Relaxed structures from a DFT study of the Ni adatom on Al/Ni-terminated D513 Ni2Al3(01-11)

They can include metastable forms and reference structures, such as a clean host or a free molecule. Learned potentials proposed many of the starting structures, and made any amorphous part.

A slab (Al50Ni36), relaxed in r2SCAN with the first 35 atoms held:
86
Lattice="10.015 -5.9765 0 10.015 5.9765 0 0 0 24" pbc="T T F"
Ni 2.003 1.185 6.5
Ni 6.009 1.185 6.5
Ni 10.015 1.185 6.5
Ni 14.021 1.185 6.5
Ni 18.027 1.185 6.5
Al 6.009 -3.306 6.861
Al 10.015 -3.306 6.861
Al 14.021 -3.306 6.861
Al 8.012 2.671 6.861
Al 12.018 2.671 6.861
Al 2.003 -0.788 7.906
Al 6.009 -0.788 7.906
Al 10.015 -0.788 7.906
Al 14.021 -0.788 7.906
Al 18.027 -0.788 7.906
Ni 10.015 -5.278 8.267
Ni 4.006 0.698 8.267
Ni 8.012 0.698 8.267
Ni 12.018 0.698 8.267
Ni 16.024 0.698 8.267
Al 8.012 -4.028 8.796
Al 12.018 -4.028 8.796
Al 6.009 1.949 8.796
Al 10.015 1.949 8.796
Al 14.021 1.949 8.796
Ni 6.009 -2.778 9.325
Ni 10.015 -2.778 9.325
Ni 14.021 -2.778 9.325
Ni 8.012 3.199 9.325
Ni 12.018 3.199 9.325
Al 4.006 -1.292 9.686
Al 8.012 -1.292 9.686
Al 12.018 -1.292 9.686
Al 16.024 -1.292 9.686
Al 10.015 4.685 9.686
Al 10.006 -4.757 10.704
Al 4.015 1.22 10.704
Al 8.021 1.217 10.706
Al 12.018 1.221 10.702
Al 16.015 1.217 10.706
Ni 8.011 -3.27 11.087
Ni 12.018 -3.278 11.064
Ni 6.009 2.706 11.087
Ni 10.015 2.707 11.09
Ni 14.021 2.707 11.09
Al 6.017 -2.034 11.636
Al 10.011 -2.008 11.619
Al 14.024 -2.008 11.619
Al 8.004 3.942 11.636
Al 12.018 3.944 11.638
Ni 4.015 -0.757 12.135
Ni 12.018 -0.741 12.133
Ni 10.006 5.22 12.135
Ni 8.026 -0.758 12.16
Ni 16.009 -0.758 12.16
Al 2.003 0.674 12.47
Al 6.018 0.705 12.479
Al 10.021 0.712 12.504
Al 14.014 0.711 12.504
Al 18.018 0.705 12.479
Al 12.017 -2.789 13.379
Al 8.049 -2.724 13.545
Al 5.971 3.253 13.545
Al 10.008 3.276 13.546
Al 14.027 3.276 13.546
Ni 6.018 -1.262 13.907
Ni 10.041 -1.272 13.949
Ni 13.994 -1.272 13.949
Ni 8.002 4.714 13.907
Ni 12.018 4.735 13.913
Al 4.003 -0.095 14.56
Al 8.014 -0.112 14.581
Al 16.021 -0.113 14.582
Al 12.018 -0.043 14.566
Al 10.017 5.881 14.56
Ni 8.021 -4.771 14.825
Ni 5.999 1.205 14.825
Ni 10.004 1.237 14.839
Ni 14.031 1.237 14.839
Ni 12.017 -4.739 14.874
Al 6.03 -3.41 15.066
Al 7.99 2.567 15.066
Al 12.018 2.607 15.085
Al 9.991 -3.401 15.215
Al 14.044 -3.401 15.216
Ni 12.017 -2.236 15.539

A slab (Al50Ni36), relaxed in r2SCAN with the first 35 atoms held:
86
Lattice="10.015 -5.9765 0 10.015 5.9765 0 0 0 24" pbc="T T F"
Ni 2.003 1.185 6.5
Ni 6.009 1.185 6.5
Ni 10.015 1.185 6.5
Ni 14.021 1.185 6.5
Ni 18.027 1.185 6.5
Al 6.009 -3.306 6.861
Al 10.015 -3.306 6.861
Al 14.021 -3.306 6.861
Al 8.012 2.671 6.861
Al 12.018 2.671 6.861
Al 2.003 -0.788 7.906
Al 6.009 -0.788 7.906
Al 10.015 -0.788 7.906
Al 14.021 -0.788 7.906
Al 18.027 -0.788 7.906
Ni 10.015 -5.278 8.267
Ni 4.006 0.698 8.267
Ni 8.012 0.698 8.267
Ni 12.018 0.698 8.267
Ni 16.024 0.698 8.267
Al 8.012 -4.028 8.796
Al 12.018 -4.028 8.796
Al 6.009 1.949 8.796
Al 10.015 1.949 8.796
Al 14.021 1.949 8.796
Ni 6.009 -2.778 9.325
Ni 10.015 -2.778 9.325
Ni 14.021 -2.778 9.325
Ni 8.012 3.199 9.325
Ni 12.018 3.199 9.325
Al 4.006 -1.292 9.686
Al 8.012 -1.292 9.686
Al 12.018 -1.292 9.686
Al 16.024 -1.292 9.686
Al 10.015 4.685 9.686
Al 10.012 -4.758 10.706
Al 4.006 1.219 10.706
Al 8.015 1.218 10.706
Al 12.017 1.217 10.704
Al 16.024 1.217 10.704
Ni 8.013 -3.269 11.086
Ni 12.013 -3.274 11.08
Ni 6.013 2.703 11.079
Ni 10.014 2.708 11.086
Ni 14.021 2.711 11.083
Al 6.01 -2.03 11.634
Al 10.019 -2.022 11.63
Al 14.021 -2.017 11.574
Al 12.017 3.946 11.634
Al 8.008 3.955 11.63
Ni 4.006 -0.758 12.143
Ni 8.014 -0.756 12.149
Ni 10.013 5.221 12.149
Ni 12.024 -0.747 12.169
Ni 16.017 -0.747 12.169
Al 2.003 0.697 12.485
Al 6.009 0.697 12.484
Al 10.018 0.706 12.487
Al 14.021 0.734 12.489
Al 18.024 0.706 12.487
Al 8.017 -2.716 13.539
Al 12.035 -2.744 13.514
Al 5.992 3.232 13.513
Al 10.01 3.26 13.539
Al 14.021 3.264 13.545
Ni 14.021 -1.28 13.804
Ni 6.006 -1.273 13.912
Ni 10.024 -1.273 13.915
Ni 8.003 4.704 13.916
Ni 12.021 4.704 13.912
Al 4.006 -0.099 14.57
Al 8.005 -0.126 14.589
Al 10.022 5.851 14.589
Al 12.012 -0.168 14.675
Al 16.029 -0.168 14.675
Ni 8.015 -4.778 14.821
Ni 12.029 -4.758 14.83
Ni 5.999 1.218 14.829
Ni 10.012 1.199 14.821
Ni 14.021 1.181 14.874
Al 6.013 -3.433 15.06
Al 10.026 -3.424 15.058
Al 12.014 2.543 15.06
Al 8.001 2.553 15.058
Al 14.022 -3.359 15.226
Ni 14.018 -0.989 16.032

A slab (Al50Ni36), relaxed in r2SCAN with the first 35 atoms held:
86
Lattice="10.015 -5.9765 0 10.015 5.9765 0 0 0 24" pbc="T T F"
Ni 2.003 1.185 6.5
Ni 6.009 1.185 6.5
Ni 10.015 1.185 6.5
Ni 14.021 1.185 6.5
Ni 18.027 1.185 6.5
Al 6.009 -3.306 6.861
Al 10.015 -3.306 6.861
Al 14.021 -3.306 6.861
Al 8.012 2.671 6.861
Al 12.018 2.671 6.861
Al 2.003 -0.788 7.906
Al 6.009 -0.788 7.906
Al 10.015 -0.788 7.906
Al 14.021 -0.788 7.906
Al 18.027 -0.788 7.906
Ni 10.015 -5.278 8.267
Ni 4.006 0.698 8.267
Ni 8.012 0.698 8.267
Ni 12.018 0.698 8.267
Ni 16.024 0.698 8.267
Al 8.012 -4.028 8.796
Al 12.018 -4.028 8.796
Al 6.009 1.949 8.796
Al 10.015 1.949 8.796
Al 14.021 1.949 8.796
Ni 6.009 -2.778 9.325
Ni 10.015 -2.778 9.325
Ni 14.021 -2.778 9.325
Ni 8.012 3.199 9.325
Ni 12.018 3.199 9.325
Al 4.006 -1.292 9.686
Al 8.012 -1.292 9.686
Al 12.018 -1.292 9.686
Al 16.024 -1.292 9.686
Al 10.015 4.685 9.686
Al 10.021 -4.759 10.709
Al 4.006 1.22 10.716
Al 8.006 1.218 10.709
Al 12.012 1.22 10.701
Al 16.03 1.22 10.701
Ni 8.016 -3.269 11.086
Ni 12.02 -3.272 11.089
Ni 6.007 2.704 11.089
Ni 10.011 2.708 11.086
Ni 14.021 2.71 11.079
Al 6.014 -2.025 11.617
Al 10.019 -2.025 11.632
Al 14.021 -2.02 11.616
Al 8.008 3.951 11.632
Al 12.013 3.952 11.617
Ni 4.006 -0.763 12.137
Ni 8.013 -0.757 12.15
Ni 12.021 -0.75 12.145
Ni 16.021 -0.75 12.145
Ni 10.014 5.22 12.15
Al 1.992 0.714 12.521
Al 6.02 0.714 12.521
Al 10.014 0.705 12.487
Al 14.021 0.715 12.466
Al 18.028 0.705 12.486
Al 8.028 -2.722 13.545
Al 12.024 -2.721 13.524
Al 14.021 3.236 13.521
Al 6.003 3.255 13.524
Al 9.998 3.254 13.545
Ni 6.021 -1.297 13.886
Ni 10.009 -1.271 13.914
Ni 14.021 -1.234 13.886
Ni 8.018 4.706 13.914
Ni 12.006 4.68 13.886
Al 4.006 -0.172 14.485
Al 7.981 -0.101 14.582
Al 12.007 -0.133 14.592
Al 16.035 -0.133 14.592
Al 10.046 5.875 14.582
Ni 8.029 -4.778 14.825
Ni 9.998 1.198 14.825
Ni 14.021 1.196 14.813
Ni 2.069 1.232 14.923
Ni 5.943 1.232 14.923
Al 6.014 -3.44 15.056
Al 10.041 -3.428 15.08
Al 7.986 2.549 15.08
Al 12.013 2.537 15.056
Al 14.021 -3.189 15.178
Ni 4.006 0.954 16.453
